Relaxed surfaces of Fe4As3Si (P63/mmc)

Miller indices refer to the conventional cell with roughly a = 7.3 Å, c = 5.0 Å. A slab's termination, or an adsorbate's site, needn't be the most stable one. Unless it was free, the lattice is the bulk crystal's, which may come from another functional.

A (10-10) slab (12 As, 16 Fe and 4 Si atoms, net moment 0.5 μB), relaxed in r2SCAN with the first 12 atoms held:
32
Lattice="5.0091 0 0 0 7.4009 0 0 0 26.5875" pbc="T T F"
As 1.252 3.55 11.152
Si 1.252 7.267 11.181
As 3.757 1.512 12.264
As 3.757 5.265 12.274
Fe 0 3.396 13.294
Fe 2.505 3.396 13.294
Fe 0 7.097 13.294
Fe 2.505 7.097 13.294
As 1.252 1.527 14.314
As 1.252 5.281 14.324
As 3.757 3.242 15.436
Si 3.757 6.926 15.406
As 0.148 2.075 7.463
As 1.278 5.505 7.725
Fe 1.194 0.208 8.735
Fe 1.468 3.498 8.743
Si 3.83 3.436 9.049
As 3.687 7.3 8.987
Fe 0.01 5.4 10.021
Fe 2.505 5.384 10.029
Fe 2.52 1.667 10.249
Fe 4.996 1.697 10.179
Fe 0.016 5.125 16.339
Fe 2.492 5.095 16.408
Fe 0.001 1.408 16.559
Fe 2.514 1.393 16.566
Si 1.326 3.356 17.539
As 1.182 6.893 17.601
Fe 3.973 3.295 17.845
Fe 3.699 6.584 17.852
As 3.783 1.288 18.863
As 2.652 4.717 19.124

A (10-10) slab (12 As, 16 Fe and 4 Si atoms, net moment 1.2 μB), relaxed in r2SCAN with the first 12 atoms held:
32
Lattice="5.0091 0 0 0 7.4009 0 0 0 25.5049" pbc="T T F"
Fe 0 3.396 11.181
Fe 2.505 3.396 11.181
Fe 0 7.097 11.181
Fe 2.505 7.097 11.181
As 1.252 1.527 12.201
As 1.252 5.281 12.211
As 3.757 3.242 13.323
Si 3.757 6.926 13.294
Fe 0 1.394 14.293
Fe 2.505 1.394 14.293
Fe 0 5.094 14.293
Fe 2.505 5.094 14.293
As 3.757 7.228 6.897
Si 3.757 3.534 7.375
Fe 2.532 1.586 8.019
Fe 4.981 1.586 8.019
Fe 2.536 5.503 8.085
Fe 4.977 5.503 8.085
As 1.252 3.523 8.772
Si 1.252 7.261 9.084
As 3.757 1.492 10.131
As 3.757 5.257 10.191
Si 1.252 3.258 15.249
As 1.252 6.962 15.256
As 3.757 1.314 16.454
As 3.757 5.002 16.459
Fe 0.046 3.148 17.306
Fe 2.459 3.148 17.306
Fe 0.034 6.854 17.445
Fe 2.47 6.854 17.445
As 1.252 1.353 18.461
As 1.252 4.96 18.45

A (20-21) slab (24 As, 32 Fe and 8 Si atoms, net moment 2.1 μB), relaxed in r2SCAN with the first 28 atoms held:
64
Lattice="7.4009 0 0 3.3961 11.794 0 0 0 24.7133" pbc="T T F"
Si 3.871 2.076 10.847
As 5.532 7.984 10.829
As 9.285 7.989 10.821
As 7.555 2.061 10.872
Fe 2.002 0.485 11.035
Fe 5.703 0.485 11.035
Fe 3.7 6.382 11.035
Fe 7.401 6.382 11.035
As 1.869 4.78 11.24
As 5.516 4.775 11.249
Si 3.53 10.688 11.223
As 7.247 10.704 11.198
Fe 2.002 2.613 12.357
Fe 5.703 2.613 12.357
Fe 3.7 8.51 12.357
Fe 7.401 8.51 12.357
As 2.136 0.445 13.473
As 5.889 0.45 13.464
Si 3.871 6.331 13.49
As 7.555 6.316 13.515
Fe 2.002 4.74 13.678
Fe 5.703 4.74 13.678
Fe 3.7 10.637 13.678
Fe 7.401 10.637 13.678
As 3.851 3.165 13.841
Si 7.534 3.149 13.866
As 5.516 9.03 13.892
As 9.27 9.035 13.884
As 5.61 1.213 7.581
As 3.403 9.727 7.925
As 1.928 0.455 8.008
As 5.493 3.785 8
As 1.937 4.17 8.052
Fe 7.72 2.328 8.318
Fe 3.477 2.311 8.373
As 7.169 6.697 8.429
Fe 9.152 8.06 8.389
Si 7.235 9.443 8.432
Fe 5.07 7.977 8.507
Si 3.29 6.298 8.66
Fe 4.033 0.164 9.14
Fe 7.22 0.141 9.181
Fe 7.371 4.376 9.584
Fe 5.264 10.158 9.583
Fe 3.749 4.27 9.748
Fe 9.141 10.064 9.756
Fe 0.266 0.899 15.124
Fe 4.002 1.033 15.064
Fe 2.166 6.835 15.06
Fe 5.501 6.809 15.1
Fe 9.187 11.044 15.597
Fe 5.806 11.075 15.613
As 2.019 4.69 16.149
As 5.88 4.651 16.148
Si 7.531 7.037 16.13
Si 3.795 10.083 16.096
Fe 7.689 3.07 16.18
Fe 3.92 3.097 16.355
Fe 5.985 8.81 16.48
Fe 9.002 8.815 16.485
As 2.112 1.48 16.737
As 5.849 1.503 16.739
As 3.804 7.72 16.863
As 7.496 10.508 17.292

A (11-20) slab (18 As, 24 Fe and 6 Si atoms, net moment 0.4 μB), relaxed in r2SCAN with the first 24 atoms held:
48
Lattice="5.0091 0 0 0 12.9932 0 0 0 24.7751" pbc="T T F"
As 1.252 1.161 10.581
Fe 0 3.248 10.615
Fe 2.505 3.248 10.615
As 3.757 5.336 10.649
As 1.252 7.658 10.649
Fe 0 9.745 10.615
Fe 2.505 9.745 10.615
As 3.757 11.832 10.581
Fe 0 0 12.388
Fe 2.505 0 12.388
As 3.757 2.129 12.388
Si 1.252 4.41 12.388
Fe 0 6.497 12.388
Fe 2.505 6.497 12.388
Si 3.757 8.583 12.388
As 1.252 10.864 12.388
As 3.757 5.336 14.126
As 1.252 7.658 14.126
As 1.252 1.161 14.194
Fe 0 3.248 14.16
Fe 2.505 3.248 14.16
Fe 0 9.745 14.16
Fe 2.505 9.745 14.16
As 3.757 11.832 14.194
As 1.254 0.751 6.798
As 3.759 12.242 6.798
Fe 1.261 2.338 8.51
As 1.255 4.595 8.506
As 3.76 8.398 8.506
Fe 3.766 10.655 8.51
Fe 0.002 0.001 8.761
Fe 2.506 -0.001 8.761
Si 3.76 2.087 8.82
Si 1.256 10.907 8.82
Fe 0.001 6.495 9.01
Fe 2.505 6.498 9.01
Fe 0.001 6.495 15.765
Fe 2.505 6.498 15.765
Fe 0.002 0.001 16.014
Fe 2.506 -0.001 16.014
Si 3.76 2.087 15.955
Si 1.256 10.907 15.955
Fe 1.261 2.338 16.265
As 1.255 4.595 16.269
As 3.76 8.398 16.269
Fe 3.766 10.655 16.265
As 1.254 0.751 17.977
As 3.759 12.242 17.977

A (30-31) slab (36 As, 48 Fe and 12 Si atoms, net moment 2.4 μB), relaxed in r2SCAN with the first 40 atoms held:
96
Lattice="7.4009 0 0 3.3961 16.2651 0 0 0 25.1771" pbc="T T F"
Fe 2.002 3.437 10.44
Fe 5.703 3.437 10.44
Fe 3.7 11.57 10.44
Fe 7.401 11.57 10.44
As 5.516 10.019 10.913
As 9.27 10.022 10.903
Si 3.871 7.29 10.955
As 7.555 7.279 10.982
Fe 2.002 5.751 11.399
Fe 5.703 5.751 11.399
Fe 3.7 13.884 11.399
Fe 7.401 13.884 11.399
As 3.851 4.223 11.816
Si 7.534 4.212 11.843
As 2.136 1.48 11.894
As 5.889 1.483 11.885
Fe 2.002 8.065 12.357
Fe 5.703 8.065 12.357
Fe 3.7 16.198 12.357
Fe 7.401 16.198 12.357
As 5.516 14.646 12.829
As 9.27 14.65 12.82
Si 3.871 11.918 12.871
As 7.555 11.907 12.898
Fe 4.005 2.246 13.315
Fe 7.705 2.246 13.315
Fe 5.703 10.379 13.315
Fe 9.403 10.379 13.315
As 3.851 8.851 13.732
As 2.136 6.108 13.811
As 5.889 6.111 13.801
Si 7.534 8.84 13.76
Fe 4.005 4.56 14.274
Fe 7.705 4.56 14.274
Fe 5.703 12.693 14.274
Fe 9.403 12.693 14.274
As 2.12 3.009 14.746
As 5.874 3.013 14.737
Si 0.475 0.281 14.788
As 4.158 0.27 14.815
As 3.635 13.975 6.924
As 5.225 0.813 7.099
As 2.553 0.881 7.144
Si 7.321 14.792 7.405
Fe 5.773 12.944 7.523
Fe 8.977 12.914 7.583
As 5.525 8.432 7.862
As 7.333 11.233 7.927
As 5.585 5.704 7.996
As 1.92 8.726 7.962
Si 3.693 11.653 8.107
Fe 7.602 7.077 8.403
As 1.922 5.3 8.462
Fe 5.289 15.149 8.496
Fe 9.364 15.147 8.457
Fe 3.582 7.059 8.632
Si 3.878 2.396 8.908
As 7.541 2.623 8.924
Fe 3.762 9.386 9.314
Fe 3.938 4.702 9.368
Fe 7.36 9.296 9.377
Fe 2.003 1.126 9.517
Fe 5.745 1.111 9.497
Fe 7.32 5.048 9.665
As 5.513 13.094 9.907
As 9.299 13.15 9.946
As 7.297 15.792 9.875
Si 3.582 15.922 9.989
Fe 5.651 15.061 15.109
Fe 4.008 6.918 15.279
Fe 9.439 15.025 15.254
Fe 7.669 6.834 15.353
Si 7.563 13.627 15.525
As 3.802 13.451 15.617
As 9.624 10.688 15.76
As 5.763 10.754 15.939
Fe 2.403 5.31 16.111
Fe 5.804 5.27 16.092
Fe 7.694 9.193 16.076
Fe 2.131 1.095 16.24
Fe 3.988 9.125 16.208
Fe 6.174 1 16.317
Si 7.808 4.415 16.757
As 2.115 7.665 16.841
Fe 7.801 11.641 16.812
Fe 5.729 13.019 16.802
As 5.863 7.659 16.885
Fe 7.23 15.384 17.141
Fe 4.265 15.462 17.108
Fe 5.625 3.21 17.344
Si 4.113 1.42 17.417
Fe 2.579 3.218 17.386
As 4.112 5.049 17.828
As 9.427 15.21 17.805
As 7.829 2.199 17.946
As 5.767 14.495 18.678
